Relaxed structures: Ta10Nb3

Hydrostatic pressure was applied to Ta10Nb3. The atoms and the lattice relaxed at each pressure.

Ta10Nb3 (P-1), relaxed in PBEsol (GPAW):
{"group": "P-1", "cell": {"a": 5.436, "b": 5.439, "c": 8.029, "alpha": 90.26, "beta": 104.05, "gamma": 95.15}, "sites": [["Nb", "1a", 0, 0, 0], ["Nb", "2i", 0.4564, 0.7738, 0.0767], ["Ta", "2i", 0.0835, 0.4579, 0.8468], ["Ta", "2i", 0.1543, 0.9248, 0.6924], ["Ta", "2i", 0.2298, 0.3852, 0.5362], ["Ta", "2i", 0.3088, 0.8456, 0.3851], ["Ta", "2i", 0.3827, 0.312, 0.2287]]}

Ta10Nb3 (P-1), at 3 GPa, relaxed in r2SCAN (VASP):
{"group": "P-1", "cell": {"a": 5.453, "b": 5.467, "c": 8.045, "alpha": 90.2, "beta": 104.1, "gamma": 95.01}, "sites": [["Nb", "1a", 0, 0, 0], ["Nb", "2i", 0.4558, 0.7745, 0.0766], ["Ta", "2i", 0.084, 0.4572, 0.8468], ["Ta", "2i", 0.1536, 0.9252, 0.6921], ["Ta", "2i", 0.2294, 0.3854, 0.5358], ["Ta", "2i", 0.3097, 0.8452, 0.3853], ["Ta", "2i", 0.383, 0.3127, 0.2285]]}

Ta10Nb3 (P-1), at 3 GPa, relaxed in PBEsol (GPAW):
{"group": "P-1", "cell": {"a": 5.41, "b": 5.41, "c": 7.994, "alpha": 90.27, "beta": 104.05, "gamma": 95.16}, "sites": [["Nb", "1a", 0, 0, 0], ["Nb", "2i", 0.4564, 0.7738, 0.0767], ["Ta", "2i", 0.0835, 0.4579, 0.8468], ["Ta", "2i", 0.1544, 0.9248, 0.6925], ["Ta", "2i", 0.2299, 0.3852, 0.5363], ["Ta", "2i", 0.3088, 0.8456, 0.3851], ["Ta", "2i", 0.3827, 0.3119, 0.2287]]}

Ta10Nb3 (P-1), at 6 GPa, relaxed in r2SCAN (VASP):
{"group": "P-1", "cell": {"a": 5.428, "b": 5.44, "c": 8.004, "alpha": 90.21, "beta": 104.05, "gamma": 94.99}, "sites": [["Nb", "1a", 0, 0, 0], ["Nb", "2i", 0.4559, 0.7745, 0.0765], ["Ta", "2i", 0.0839, 0.4572, 0.8469], ["Ta", "2i", 0.1536, 0.9252, 0.6922], ["Ta", "2i", 0.2294, 0.3853, 0.5359], ["Ta", "2i", 0.3097, 0.8452, 0.3852], ["Ta", "2i", 0.383, 0.3126, 0.2285]]}

Ta10Nb3 (P-1), at 6 GPa, relaxed in PBEsol (GPAW):
{"group": "P-1", "cell": {"a": 5.383, "b": 5.386, "c": 7.959, "alpha": 104.07, "beta": 90.26, "gamma": 95.23}, "sites": [["Nb", "1a", 0, 0, 0], ["Nb", "2i", 0.2262, 0.5436, 0.9233], ["Ta", "2i", 0.0752, 0.8455, 0.3074], ["Ta", "2i", 0.1544, 0.6913, 0.615], ["Ta", "2i", 0.3118, 0.3826, 0.2287], ["Ta", "2i", 0.3852, 0.2299, 0.5363], ["Ta", "2i", 0.458, 0.0836, 0.8469]]}

Ta10Nb3 (P-1), at 12 GPa, relaxed in r2SCAN (VASP):
{"group": "P-1", "cell": {"a": 5.38, "b": 5.387, "c": 7.941, "alpha": 90.23, "beta": 104.02, "gamma": 95.05}, "sites": [["Nb", "1a", 0, 0, 0], ["Nb", "2i", 0.4558, 0.7744, 0.0765], ["Ta", "2i", 0.0841, 0.4574, 0.8469], ["Ta", "2i", 0.1539, 0.9252, 0.6924], ["Ta", "2i", 0.2295, 0.3853, 0.536], ["Ta", "2i", 0.3095, 0.8453, 0.3852], ["Ta", "2i", 0.3828, 0.3124, 0.2285]]}

Ta10Nb3 (P-1), at 12 GPa, relaxed in PBEsol (GPAW):
{"group": "P-1", "cell": {"a": 5.336, "b": 5.344, "c": 7.892, "alpha": 104.1, "beta": 90.25, "gamma": 95.31}, "sites": [["Nb", "1a", 0, 0, 0], ["Nb", "2i", 0.2262, 0.5436, 0.9233], ["Ta", "2i", 0.0752, 0.8454, 0.3073], ["Ta", "2i", 0.1544, 0.6913, 0.615], ["Ta", "2i", 0.3116, 0.3825, 0.2286], ["Ta", "2i", 0.3852, 0.23, 0.5364], ["Ta", "2i", 0.458, 0.0837, 0.847]]}
